Relaxed structures from a DFT study of these cases:
- HfCl4 adsorbed on a full inhibitor layer of 3-hexyne (bound by hexyne → C6H9* + ½ H2; 3.0 per nm²) on bare Pt(111)
- HfCl4 adsorbed on a full inhibitor layer of 3-hexyne (bound by hexyne → C6H9* + ½ H2; 3.0 per nm²), less one molecule per cell, on bare Pt(111)
- the reaction HfCl4 → HfCl3* + Cl* at a full inhibitor layer of 3-hexyne (bound by hexyne → C6H9* + ½ H2; 3.0 per nm²), less one molecule per cell, on bare Pt(111)

They can include metastable forms and reference structures, such as a clean host or a free molecule. Learned potentials proposed many of the starting structures, and made any amorphous part.

A slab (C30Cl4H45HfPt100), relaxed in r2SCAN+rVV10 with the first 50 atoms held:
180
Lattice="13.878 0 0 -6.939 12.0187 0 0 0 27.5" pbc="T T F"
Pt 0 1.602 6
Pt 2.776 1.602 6
Pt 5.551 1.602 6
Pt 8.327 1.602 6
Pt 11.102 1.602 6
Pt -1.388 4.006 6
Pt 1.388 4.006 6
Pt 4.163 4.006 6
Pt 6.939 4.006 6
Pt 9.715 4.006 6
Pt -2.776 6.41 6
Pt 0 6.41 6
Pt 2.776 6.41 6
Pt 5.551 6.41 6
Pt 8.327 6.41 6
Pt -4.163 8.814 6
Pt -1.388 8.814 6
Pt 1.388 8.814 6
Pt 4.163 8.814 6
Pt 6.939 8.814 6
Pt -5.551 11.217 6
Pt -2.776 11.217 6
Pt 0 11.217 6
Pt 2.776 11.217 6
Pt 5.551 11.217 6
Pt 1.388 0.801 8.266
Pt 4.163 0.801 8.266
Pt 6.939 0.801 8.266
Pt 9.715 0.801 8.266
Pt 12.49 0.801 8.266
Pt 0 3.205 8.266
Pt 2.776 3.205 8.266
Pt 5.551 3.205 8.266
Pt 8.327 3.205 8.266
Pt 11.102 3.205 8.266
Pt -1.388 5.609 8.266
Pt 1.388 5.609 8.266
Pt 4.163 5.609 8.266
Pt 6.939 5.609 8.266
Pt 9.715 5.609 8.266
Pt -2.776 8.012 8.266
Pt 0 8.012 8.266
Pt 2.776 8.012 8.266
Pt 5.551 8.012 8.266
Pt 8.327 8.012 8.266
Pt -4.163 10.416 8.266
Pt -1.388 10.416 8.266
Pt 1.388 10.416 8.266
Pt 4.163 10.416 8.266
Pt 6.939 10.416 8.266
Pt 5.494 0.029 10.533
Pt 1.398 2.436 10.503
Pt 6.889 2.419 10.519
Pt 9.694 2.432 10.463
Pt -1.386 2.481 10.489
Pt 8.279 4.792 10.534
Pt 11.076 4.842 10.525
Pt -1.361 7.2 10.523
Pt 6.899 7.229 10.527
Pt 0.016 9.599 10.5
Pt 2.771 9.576 10.544
Pt 5.542 9.599 10.549
Pt 8.311 9.611 10.532
Pt -2.79 9.666 10.485
Pt 1.433 11.981 10.526
Pt 4.198 12.003 10.481
Pt 2.743 0.05 10.567
Pt 4.149 2.428 10.585
Pt 0.051 4.822 10.59
Pt 2.788 4.83 10.602
Pt 5.488 4.827 10.555
Pt -4.117 7.236 10.554
Pt 1.38 7.2 10.634
Pt 4.148 7.227 10.635
Pt 6.963 11.972 10.605
Pt 8.295 1.61 12.69
Pt 11.056 1.646 12.654
Pt -0.093 1.655 12.706
Pt 8.292 6.46 12.718
Pt -1.451 8.918 12.714
Pt -0.061 11.262 12.722
Pt -4.233 8.813 12.8
Pt 2.686 1.646 12.886
Pt -1.51 4.033 12.879
Pt 9.608 3.97 12.878
Pt 1.212 4.098 12.919
Pt 6.915 4.053 12.853
Pt -2.887 6.492 12.903
Pt 4.087 8.841 12.918
Pt 6.84 8.832 12.933
Pt -2.79 11.293 12.912
Pt 2.709 11.298 12.887
Pt 5.56 11.316 12.887
Pt 5.564 1.57 12.952
Pt 4.077 4.078 13
Pt -0.074 6.53 12.986
Pt 2.673 6.528 13.034
Pt 5.492 6.47 12.962
Pt 1.269 8.888 12.976
Pt -5.611 11.275 13.023
C -2.086 5.161 14.433
C -4.692 9.874 14.425
C 3.591 10.058 14.441
C 4.315 11.249 14.447
C 2.051 2.691 14.48
C 2.653 3.942 14.463
C 5.514 4.084 14.455
C 6.132 5.338 14.514
C -1.399 6.379 14.495
C -3.885 10.995 14.549
C 9.812 3.674 14.909
C 6.044 1.691 14.953
H 7.138 1.655 15.018
C 6.917 9.028 14.983
C 1.278 9.299 15.007
H 10.121 2.639 15.056
C 2.798 6.373 15.081
H 0.652 10.188 15.136
H -0.737 2.656 15.248
H 6.347 9.926 15.197
H 11.609 1.169 15.26
H 8.829 3.791 15.364
H 7.61 6.581 15.426
H 3.753 6.821 15.351
H 6.409 8.181 15.433
H -1.178 8.312 15.381
H 5.648 0.822 15.476
H 1.108 1.08 15.505
C 5.528 3.009 15.506
C 10.836 4.648 15.476
H 1.992 6.974 15.487
H 0.809 8.467 15.526
C 8.346 9.206 15.474
C 2.686 9.575 15.529
C 11.29 0.186 15.61
C 2.695 4.936 15.577
H 3.677 0.644 15.74
C 1.31 2.138 15.677
C 6.936 5.773 15.71
C -1.507 7.313 15.672
H 8.811 8.236 15.69
H 4.511 2.875 15.887
H 10.33 5.515 15.921
H -2.57 7.413 15.927
C -3.59 11.633 15.872
H 10.269 0.301 15.995
C -0.003 2.828 16.04
H 7.575 4.94 16.015
H 3.123 8.672 15.961
H -1.617 10.731 15.985
H 0.098 3.909 16.142
H 3.547 4.699 16.227
H 1.8 4.811 16.193
H 11.411 4.171 16.283
H 2.649 10.317 16.336
H 6.142 3.339 16.359
H -5.522 9.784 16.412
H 6.32 11.737 16.389
H 2.003 2.204 16.529
H -4.499 11.655 16.483
H 0.31 6.617 16.644
C -2.522 10.805 16.593
H 5.361 6.957 16.658
C 5.282 11.736 16.729
H -2.88 9.79 16.776
C 6.072 6.17 16.909
C -0.735 6.813 16.892
H -0.387 2.421 16.979
H 5.035 10.724 17.06
H 5.503 5.317 17.288
H -1.163 5.886 17.278
H 12.143 0.386 17.588
H -2.267 11.26 17.552
H 6.707 6.535 17.72
H -0.759 7.557 17.691
Cl 0.867 11.956 17.656
Cl 8.376 3.587 18.41
Cl 4.912 2.052 18.878
Hf 7.19 1.699 18.995
Cl 7.723 1.162 21.166

A slab (C30H45Pt100), relaxed in r2SCAN+rVV10 with the first 50 atoms held:
175
Lattice="13.878 0 0 -6.939 12.0187 0 0 0 25" pbc="T T F"
Pt 0 1.602 6
Pt 2.776 1.602 6
Pt 5.551 1.602 6
Pt 8.327 1.602 6
Pt 11.102 1.602 6
Pt -1.388 4.006 6
Pt 1.388 4.006 6
Pt 4.163 4.006 6
Pt 6.939 4.006 6
Pt 9.715 4.006 6
Pt -2.776 6.41 6
Pt 0 6.41 6
Pt 2.776 6.41 6
Pt 5.551 6.41 6
Pt 8.327 6.41 6
Pt -4.163 8.814 6
Pt -1.388 8.814 6
Pt 1.388 8.814 6
Pt 4.163 8.814 6
Pt 6.939 8.814 6
Pt -5.551 11.217 6
Pt -2.776 11.217 6
Pt 0 11.217 6
Pt 2.776 11.217 6
Pt 5.551 11.217 6
Pt 1.388 0.801 8.266
Pt 4.163 0.801 8.266
Pt 6.939 0.801 8.266
Pt 9.715 0.801 8.266
Pt 12.49 0.801 8.266
Pt 0 3.205 8.266
Pt 2.776 3.205 8.266
Pt 5.551 3.205 8.266
Pt 8.327 3.205 8.266
Pt 11.102 3.205 8.266
Pt -1.388 5.609 8.266
Pt 1.388 5.609 8.266
Pt 4.163 5.609 8.266
Pt 6.939 5.609 8.266
Pt 9.715 5.609 8.266
Pt -2.776 8.012 8.266
Pt 0 8.012 8.266
Pt 2.776 8.012 8.266
Pt 5.551 8.012 8.266
Pt 8.327 8.012 8.266
Pt -4.163 10.416 8.266
Pt -1.388 10.416 8.266
Pt 1.388 10.416 8.266
Pt 4.163 10.416 8.266
Pt 6.939 10.416 8.266
Pt 5.509 0 10.493
Pt 1.391 2.438 10.496
Pt 6.891 2.425 10.528
Pt 9.683 2.434 10.476
Pt -1.392 2.478 10.489
Pt 11.069 4.837 10.525
Pt -1.359 7.19 10.519
Pt 6.904 7.227 10.533
Pt -2.79 9.645 10.478
Pt 0.024 9.596 10.501
Pt 2.779 9.578 10.546
Pt 8.313 9.606 10.534
Pt 1.441 11.989 10.533
Pt 4.198 12.005 10.482
Pt 2.742 0.049 10.551
Pt 4.14 2.439 10.555
Pt 0.054 4.821 10.584
Pt 2.798 4.833 10.619
Pt 5.495 4.826 10.576
Pt 8.271 4.792 10.552
Pt -4.12 7.23 10.564
Pt 1.388 7.201 10.63
Pt 4.157 7.227 10.639
Pt 5.547 9.596 10.553
Pt 6.96 11.967 10.603
Pt 8.271 1.606 12.736
Pt 11.046 1.65 12.661
Pt -0.095 1.653 12.703
Pt 8.294 6.455 12.732
Pt -1.437 8.901 12.707
Pt -0.048 11.254 12.725
Pt 5.513 1.558 12.807
Pt -4.229 8.814 12.816
Pt -2.794 11.257 12.848
Pt 2.678 1.647 12.868
Pt -1.502 4.03 12.869
Pt 6.914 4.01 12.914
Pt 9.612 3.969 12.893
Pt 1.222 4.091 12.907
Pt -2.882 6.485 12.907
Pt 4.098 8.842 12.928
Pt 6.854 8.838 12.949
Pt 2.71 11.302 12.891
Pt 5.555 11.317 12.89
Pt -0.056 6.528 12.973
Pt 2.689 6.521 13.032
Pt 5.51 6.465 12.964
Pt 1.284 8.884 12.973
Pt -5.61 11.275 13.005
Pt 4.097 4.071 13.06
H 5.6 1.182 14.298
C -2.051 5.16 14.429
C -4.661 9.915 14.434
C 3.591 10.059 14.447
C 4.307 11.255 14.449
C 2.051 2.67 14.48
C 2.632 3.932 14.478
C 5.542 4.095 14.53
C 6.163 5.362 14.525
C -1.371 6.381 14.487
C -3.819 11.011 14.531
C 9.822 3.717 14.929
C 6.946 9.08 14.995
C 1.282 9.292 15.003
H 10.055 2.666 15.099
C 2.802 6.366 15.078
H 0.65 10.175 15.129
H -0.732 2.571 15.233
H 6.377 9.983 15.188
H 11.582 1.178 15.269
H 3.789 6.74 15.343
H 8.854 3.922 15.379
H 7.634 6.633 15.419
H -1.16 8.317 15.371
H 1.149 1.029 15.496
C 10.902 4.635 15.485
H 2.047 7.026 15.49
H 6.438 8.245 15.463
H 0.815 8.455 15.516
C 8.373 9.269 15.491
C 2.683 9.579 15.534
C 11.272 0.191 15.614
H 3.736 0.731 15.609
H 7.428 2.329 15.591
C 2.588 4.946 15.577
C 1.322 2.092 15.672
C 5.518 3.221 15.716
C 6.954 5.835 15.718
C -1.486 7.317 15.663
H 8.836 8.305 15.734
H -1.382 11.051 15.761
C -3.446 11.705 15.805
H -2.55 7.413 15.915
H 10.249 0.297 15.996
C -0.01 2.744 16.034
H 10.443 5.495 15.989
H 3.126 8.682 15.974
H 1.615 4.867 16.067
H 7.573 5.005 16.067
C 6.509 2.446 16.156
H 0.066 3.823 16.16
H 11.496 4.107 16.244
H 4.591 3.245 16.284
H 3.333 4.701 16.344
H 2.631 10.327 16.337
H -5.5 9.87 16.415
C -2.238 11.008 16.438
H 6.303 11.754 16.401
H 2.01 2.175 16.526
H -4.291 11.675 16.502
H 0.339 6.661 16.647
H 5.367 7.055 16.605
H -2.455 9.957 16.645
C 5.262 11.74 16.733
C 6.065 6.265 16.886
C -0.714 6.822 16.885
H -0.392 2.313 16.962
H 6.396 1.873 17.068
H 5.023 10.722 17.052
H 5.483 5.42 17.26
H -1.119 5.877 17.252
H -1.97 11.496 17.378
H 12.111 0.38 17.599
H 6.682 6.638 17.706
H -0.769 7.553 17.695

A slab (C30Cl4H45HfPt100), relaxed in r2SCAN+rVV10 with the first 50 atoms held:
180
Lattice="13.878 0 0 -6.939 12.0187 0 0 0 27.5" pbc="T T F"
Pt 0 1.602 6
Pt 2.776 1.602 6
Pt 5.551 1.602 6
Pt 8.327 1.602 6
Pt 11.102 1.602 6
Pt -1.388 4.006 6
Pt 1.388 4.006 6
Pt 4.163 4.006 6
Pt 6.939 4.006 6
Pt 9.715 4.006 6
Pt -2.776 6.41 6
Pt 0 6.41 6
Pt 2.776 6.41 6
Pt 5.551 6.41 6
Pt 8.327 6.41 6
Pt -4.163 8.814 6
Pt -1.388 8.814 6
Pt 1.388 8.814 6
Pt 4.163 8.814 6
Pt 6.939 8.814 6
Pt -5.551 11.217 6
Pt -2.776 11.217 6
Pt 0 11.217 6
Pt 2.776 11.217 6
Pt 5.551 11.217 6
Pt 1.388 0.801 8.266
Pt 4.163 0.801 8.266
Pt 6.939 0.801 8.266
Pt 9.715 0.801 8.266
Pt 12.49 0.801 8.266
Pt 0 3.205 8.266
Pt 2.776 3.205 8.266
Pt 5.551 3.205 8.266
Pt 8.327 3.205 8.266
Pt 11.102 3.205 8.266
Pt -1.388 5.609 8.266
Pt 1.388 5.609 8.266
Pt 4.163 5.609 8.266
Pt 6.939 5.609 8.266
Pt 9.715 5.609 8.266
Pt -2.776 8.012 8.266
Pt 0 8.012 8.266
Pt 2.776 8.012 8.266
Pt 5.551 8.012 8.266
Pt 8.327 8.012 8.266
Pt -4.163 10.416 8.266
Pt -1.388 10.416 8.266
Pt 1.388 10.416 8.266
Pt 4.163 10.416 8.266
Pt 6.939 10.416 8.266
Pt 2.75 0.032 10.539
Pt 1.399 2.407 10.505
Pt 4.135 2.44 10.527
Pt 6.917 2.431 10.515
Pt 9.697 2.434 10.493
Pt -1.379 2.451 10.496
Pt 0.053 4.808 10.546
Pt 11.08 4.83 10.526
Pt -1.359 7.18 10.52
Pt 6.915 7.218 10.543
Pt -2.786 9.636 10.494
Pt 0.027 9.582 10.498
Pt 2.781 9.57 10.541
Pt 5.547 9.589 10.546
Pt 8.326 9.587 10.54
Pt -1.418 12.006 10.495
Pt 1.442 11.99 10.526
Pt 4.192 12.009 10.479
Pt 2.798 4.832 10.597
Pt 5.503 4.822 10.57
Pt 8.288 4.8 10.559
Pt -4.109 7.234 10.614
Pt 1.395 7.188 10.622
Pt 4.161 7.223 10.63
Pt 6.946 11.965 10.564
Pt -0.045 1.605 12.735
Pt 5.532 1.565 12.721
Pt 11.062 1.643 12.688
Pt -1.407 8.861 12.711
Pt -0.023 11.237 12.722
Pt 8.277 1.607 12.751
Pt -1.436 3.983 12.827
Pt 1.283 4.034 12.829
Pt 8.314 6.442 12.759
Pt 2.736 1.525 12.875
Pt 6.92 4.016 12.922
Pt 9.645 3.962 12.903
Pt -4.181 8.788 12.91
Pt 1.303 8.839 12.948
Pt 4.106 8.802 12.926
Pt 6.867 8.813 12.93
Pt -5.617 11.185 12.901
Pt -2.754 11.243 12.882
Pt 2.729 11.271 12.859
Pt 5.543 11.303 12.869
Pt 4.092 4.037 13.034
Pt -2.841 6.426 12.954
Pt 5.516 6.436 12.952
Pt -0.029 6.485 12.961
Pt 2.699 6.466 13.038
C -1.924 5.042 14.439
C 3.586 10.028 14.435
C 4.289 11.233 14.436
C 2.572 3.774 14.452
C 5.514 4.072 14.531
C 6.12 5.339 14.545
C -1.301 6.286 14.513
C -4.735 10.137 14.456
C 2.325 2.411 14.571
C -3.427 10.589 14.607
C 9.789 3.884 14.959
C 1.308 9.147 14.992
C 6.876 9.173 14.958
H 5.336 2.055 15.118
C 2.831 6.201 15.077
H 6.23 10.03 15.096
H 0.61 9.962 15.179
H 11.582 1.155 15.263
H 9.539 2.873 15.284
H 9.012 4.573 15.281
H 3.873 6.386 15.317
H 7.497 6.737 15.395
Cl 7.725 0.461 15.535
C 11.142 4.349 15.487
C 2.4 4.816 15.52
H -1.157 8.205 15.452
H 0.921 8.245 15.454
H 6.417 8.326 15.453
C 2.688 9.523 15.52
C 8.256 9.489 15.493
C 11.263 0.164 15.604
H 1.824 0.641 15.635
H -0.272 1.973 15.602
C 5.453 3.025 15.634
H 2.222 6.958 15.557
H -1.569 10.413 15.605
C 6.852 5.921 15.723
C -1.422 7.18 15.719
C 1.861 1.718 15.813
H 11.732 3.492 15.834
H 1.335 4.837 15.767
H 8.758 8.579 15.839
C -2.587 10.742 15.834
H 10.241 0.275 15.978
H -2.484 7.204 15.994
H 3.18 8.66 15.98
H -2.481 11.831 15.96
H 7.551 3.156 16.119
H 7.499 5.145 16.133
H 4.513 3.169 16.18
C 0.505 2.19 16.341
H 2.577 10.281 16.305
H 2.931 4.524 16.44
H -2.879 5.007 16.355
H -5.72 10.146 16.367
H 6.276 11.685 16.424
H 5.265 7.192 16.545
H 2.634 1.895 16.576
C 6.598 2.975 16.623
H 0.488 3.257 16.55
H 0.463 6.664 16.684
C 5.23 11.689 16.732
C 5.916 6.371 16.848
C -0.601 6.709 16.919
H -3.262 9.057 17.044
H 4.962 10.675 17.039
C -3.078 10.127 17.141
H 5.281 5.548 17.183
H -0.909 5.714 17.249
H 0.268 1.663 17.265
H 6.479 3.73 17.412
H -3.988 10.605 17.5
H 12.068 0.325 17.599
H 6.507 6.708 17.702
Hf 7.063 1.1 17.773
H -0.726 7.403 17.752
H -2.31 10.271 17.9
Cl 0.304 10.731 18.243
Cl 4.895 1.294 18.711
Cl 8.847 2.054 18.938

A slab (C30Cl4H45HfPt100), relaxed in r2SCAN+rVV10 with the first 50 atoms held:
180
Lattice="13.878 0 0 -6.939 12.0187 0 0 0 27.5" pbc="T T F"
Pt 0 1.602 6
Pt 2.776 1.602 6
Pt 5.551 1.602 6
Pt 8.327 1.602 6
Pt 11.102 1.602 6
Pt -1.388 4.006 6
Pt 1.388 4.006 6
Pt 4.163 4.006 6
Pt 6.939 4.006 6
Pt 9.715 4.006 6
Pt -2.776 6.41 6
Pt 0 6.41 6
Pt 2.776 6.41 6
Pt 5.551 6.41 6
Pt 8.327 6.41 6
Pt -4.163 8.814 6
Pt -1.388 8.814 6
Pt 1.388 8.814 6
Pt 4.163 8.814 6
Pt 6.939 8.814 6
Pt -5.551 11.217 6
Pt -2.776 11.217 6
Pt 0 11.217 6
Pt 2.776 11.217 6
Pt 5.551 11.217 6
Pt 1.388 0.801 8.266
Pt 4.163 0.801 8.266
Pt 6.939 0.801 8.266
Pt 9.715 0.801 8.266
Pt 12.49 0.801 8.266
Pt 0 3.205 8.266
Pt 2.776 3.205 8.266
Pt 5.551 3.205 8.266
Pt 8.327 3.205 8.266
Pt 11.102 3.205 8.266
Pt -1.388 5.609 8.266
Pt 1.388 5.609 8.266
Pt 4.163 5.609 8.266
Pt 6.939 5.609 8.266
Pt 9.715 5.609 8.266
Pt -2.776 8.012 8.266
Pt 0 8.012 8.266
Pt 2.776 8.012 8.266
Pt 5.551 8.012 8.266
Pt 8.327 8.012 8.266
Pt -4.163 10.416 8.266
Pt -1.388 10.416 8.266
Pt 1.388 10.416 8.266
Pt 4.163 10.416 8.266
Pt 6.939 10.416 8.266
Pt 2.751 0.032 10.539
Pt 1.399 2.407 10.505
Pt 4.136 2.441 10.527
Pt 6.917 2.431 10.514
Pt 9.697 2.434 10.492
Pt -1.378 2.451 10.497
Pt 0.052 4.808 10.546
Pt 11.079 4.83 10.525
Pt -1.36 7.18 10.52
Pt 6.913 7.218 10.543
Pt -2.786 9.637 10.493
Pt 0.026 9.582 10.498
Pt 2.78 9.57 10.541
Pt 5.546 9.59 10.546
Pt 8.325 9.587 10.54
Pt -1.418 12.007 10.496
Pt 1.441 11.99 10.526
Pt 4.191 12.009 10.479
Pt 2.798 4.833 10.597
Pt 5.503 4.822 10.57
Pt 8.288 4.8 10.559
Pt -4.111 7.234 10.612
Pt 1.394 7.187 10.622
Pt 4.16 7.224 10.63
Pt 6.948 11.965 10.565
Pt -0.045 1.608 12.735
Pt 5.534 1.566 12.723
Pt 8.276 1.607 12.75
Pt 11.061 1.643 12.69
Pt -1.407 8.861 12.709
Pt -0.023 11.238 12.724
Pt -1.437 3.984 12.827
Pt 1.285 4.036 12.829
Pt 8.312 6.445 12.759
Pt 2.739 1.526 12.876
Pt 6.921 4.018 12.922
Pt 9.643 3.962 12.901
Pt -4.181 8.789 12.908
Pt 1.303 8.839 12.948
Pt 4.104 8.804 12.925
Pt 6.867 8.816 12.931
Pt -5.616 11.187 12.902
Pt -2.752 11.243 12.88
Pt 2.727 11.272 12.86
Pt 5.541 11.302 12.866
Pt 4.096 4.039 13.035
Pt -2.843 6.427 12.953
Pt 5.514 6.44 12.953
Pt -0.03 6.483 12.961
Pt 2.699 6.467 13.04
C -1.933 5.042 14.437
C 3.585 10.031 14.434
C 4.293 11.233 14.437
C 2.573 3.776 14.45
C 5.519 4.078 14.533
C 6.121 5.347 14.546
C -1.305 6.286 14.51
C -4.73 10.137 14.455
C 2.332 2.412 14.571
C -3.422 10.59 14.607
C 9.787 3.866 14.956
C 1.306 9.151 14.992
C 6.88 9.182 14.959
H 5.354 2.06 15.118
C 2.83 6.201 15.079
H 6.239 10.044 15.093
H 0.611 9.969 15.176
H 11.628 1.14 15.28
H 9.562 2.845 15.268
H 8.995 4.53 15.29
H 3.871 6.388 15.319
H 7.499 6.746 15.393
H -1.154 8.204 15.45
H -0.257 1.938 15.53
C 11.131 4.357 15.489
C 2.401 4.816 15.521
H 0.917 8.251 15.456
H 6.414 8.34 15.457
C 2.687 9.527 15.519
C 8.261 9.492 15.492
C 11.269 0.16 15.607
Cl 7.729 0.472 15.562
C 5.457 3.031 15.637
H 2.219 6.958 15.559
H -1.561 10.408 15.594
H 1.865 0.646 15.664
C 6.852 5.932 15.723
C -1.423 7.18 15.717
C 1.867 1.727 15.817
H 1.336 4.835 15.768
H 8.759 8.579 15.837
C -2.578 10.733 15.832
H 11.726 3.514 15.859
H 10.24 0.301 15.953
H -2.484 7.208 15.992
H 3.179 8.664 15.981
H -2.473 11.821 15.967
H 7.495 5.157 16.14
H 4.51 3.166 16.17
H 7.55 3.171 16.156
C 0.486 2.175 16.297
H 10.971 5.029 16.342
H 2.574 10.286 16.303
H 2.931 4.522 16.441
H -5.711 10.148 16.368
H 0.442 3.246 16.489
H 5.271 7.216 16.535
H 6.242 11.621 16.487
H 2.616 1.945 16.594
C 6.587 2.989 16.642
H 0.461 6.653 16.678
C 5.913 6.389 16.842
C 5.186 11.655 16.76
C -0.602 6.705 16.915
H -3.259 9.04 17.026
C -3.062 10.106 17.136
H 4.879 10.651 17.059
H 0.227 1.657 17.221
H 5.268 5.572 17.169
H -0.916 5.713 17.247
H 6.455 3.744 17.428
H -3.964 10.59 17.509
H 12.017 0.293 17.625
H 6.501 6.72 17.7
H -0.722 7.401 17.748
Hf 7.038 1.107 17.792
H -2.285 10.232 17.889
Cl 0.333 10.743 18.279
Cl 4.844 1.248 18.671
Cl 8.762 2.092 19.018

A slab (C24Cl4H36HfPt100), relaxed in r2SCAN+rVV10 with the first 50 atoms held:
165
Lattice="13.878 0 0 -6.939 12.0187 0 0 0 25" pbc="T T F"
Pt 0 1.602 6
Pt 2.776 1.602 6
Pt 5.551 1.602 6
Pt 8.327 1.602 6
Pt 11.102 1.602 6
Pt -1.388 4.006 6
Pt 1.388 4.006 6
Pt 4.163 4.006 6
Pt 6.939 4.006 6
Pt 9.715 4.006 6
Pt -2.776 6.41 6
Pt 0 6.41 6
Pt 2.776 6.41 6
Pt 5.551 6.41 6
Pt 8.327 6.41 6
Pt -4.163 8.814 6
Pt -1.388 8.814 6
Pt 1.388 8.814 6
Pt 4.163 8.814 6
Pt 6.939 8.814 6
Pt -5.551 11.217 6
Pt -2.776 11.217 6
Pt 0 11.217 6
Pt 2.776 11.217 6
Pt 5.551 11.217 6
Pt 1.388 0.801 8.266
Pt 4.163 0.801 8.266
Pt 6.939 0.801 8.266
Pt 9.715 0.801 8.266
Pt 12.49 0.801 8.266
Pt 0 3.205 8.266
Pt 2.776 3.205 8.266
Pt 5.551 3.205 8.266
Pt 8.327 3.205 8.266
Pt 11.102 3.205 8.266
Pt -1.388 5.609 8.266
Pt 1.388 5.609 8.266
Pt 4.163 5.609 8.266
Pt 6.939 5.609 8.266
Pt 9.715 5.609 8.266
Pt -2.776 8.012 8.266
Pt 0 8.012 8.266
Pt 2.776 8.012 8.266
Pt 5.551 8.012 8.266
Pt 8.327 8.012 8.266
Pt -4.163 10.416 8.266
Pt -1.388 10.416 8.266
Pt 1.388 10.416 8.266
Pt 4.163 10.416 8.266
Pt 6.939 10.416 8.266
Pt 11.106 0.016 10.497
Pt 1.383 2.42 10.506
Pt 4.142 2.387 10.517
Pt 9.652 2.427 10.521
Pt -1.41 2.452 10.498
Pt 5.502 4.78 10.522
Pt 8.28 4.787 10.512
Pt 11.082 4.818 10.518
Pt 2.769 4.853 10.526
Pt -4.095 7.213 10.549
Pt -1.349 7.203 10.519
Pt 6.932 7.226 10.465
Pt 4.101 7.288 10.527
Pt 5.542 9.616 10.53
Pt 8.318 9.61 10.531
Pt -2.789 9.65 10.496
Pt 2.737 9.651 10.542
Pt 2.738 0.029 10.57
Pt 8.33 0.01 10.621
Pt 6.897 2.379 10.572
Pt 0.053 4.813 10.584
Pt 1.369 7.225 10.623
Pt 0.005 9.651 10.553
Pt -1.43 12.013 10.586
Pt 6.952 11.972 10.605
Pt -0.115 1.639 12.723
Pt 11 1.706 12.729
Pt 8.244 6.418 12.702
Pt 5.497 6.451 12.665
Pt -1.455 8.9 12.726
Pt -1.445 4.02 12.83
Pt 4.078 4.047 12.829
Pt -4.253 8.746 12.784
Pt 2.666 1.623 12.88
Pt 5.438 1.657 12.939
Pt 9.601 4.036 12.891
Pt 1.284 4.082 12.918
Pt 6.836 4.059 12.89
Pt -2.84 6.461 12.898
Pt 6.805 8.778 12.883
Pt 1.294 8.889 12.949
Pt 4.069 8.897 12.877
Pt -2.875 11.253 12.941
Pt -0.119 11.312 12.922
Pt 5.526 11.301 12.869
Pt 2.676 11.366 12.92
Pt 8.229 1.687 12.972
Pt 0.002 6.532 12.954
Pt 2.781 6.527 12.973
Pt -5.665 11.231 13.038
C 2.853 3.936 14.426
C -1.915 5.114 14.42
C -4.811 9.75 14.404
C 3.558 10.089 14.43
C 2.154 2.736 14.475
C -1.288 6.351 14.488
C 4.331 11.247 14.456
C -4.005 10.869 14.56
C 9.677 4.384 14.926
C 3.432 6.306 14.942
H 4.525 6.337 14.947
C 6.874 8.612 14.939
C 1.412 8.892 15.008
H 9.162 5.334 15.078
H 6.653 7.581 15.221
H 11.733 1.144 15.27
H 0.849 1.297 15.313
Hf 6.683 2.096 15.264
H 1.399 7.847 15.294
H 6.076 9.257 15.305
Cl -0.279 11.592 15.348
H 9.135 3.593 15.425
C 11.094 4.462 15.444
Cl 6.582 4.563 15.403
H -1.126 8.265 15.421
H 0.508 9.362 15.376
C 2.94 4.984 15.487
H 3.077 7.144 15.531
C 8.236 9.069 15.453
C 2.645 9.629 15.522
C 11.428 0.154 15.625
C 1.388 2.186 15.648
H 11.475 3.456 15.641
H -0.114 3.75 15.62
C -1.4 7.246 15.695
H 3.74 0.38 15.803
H 8.814 8.205 15.803
H 1.942 5.106 15.913
C -3.761 11.477 15.9
H -2.457 7.287 15.986
H 10.459 0.28 16.119
H 2.333 10.514 16.092
H 6.501 11.538 16.126
H 3.222 9.001 16.215
C 0.415 3.135 16.349
H 3.599 4.617 16.288
H 8.108 9.739 16.314
H -2.171 10.064 16.349
H -4.731 11.732 16.341
H 2.146 1.854 16.365
H -2.764 5.012 16.394
H 0.487 6.655 16.606
C 5.528 11.639 16.613
C -3.035 10.507 16.84
Cl 8.459 1.855 16.867
Cl 4.915 2.146 16.882
H -0.322 2.552 16.905
C -0.564 6.759 16.878
H 5.239 10.661 17.005
H 0.916 3.79 17.062
H -0.907 5.788 17.237
H -3.689 9.702 17.176
H 12.567 0.303 17.459
H -0.631 7.471 17.702
H -2.68 11.053 17.716
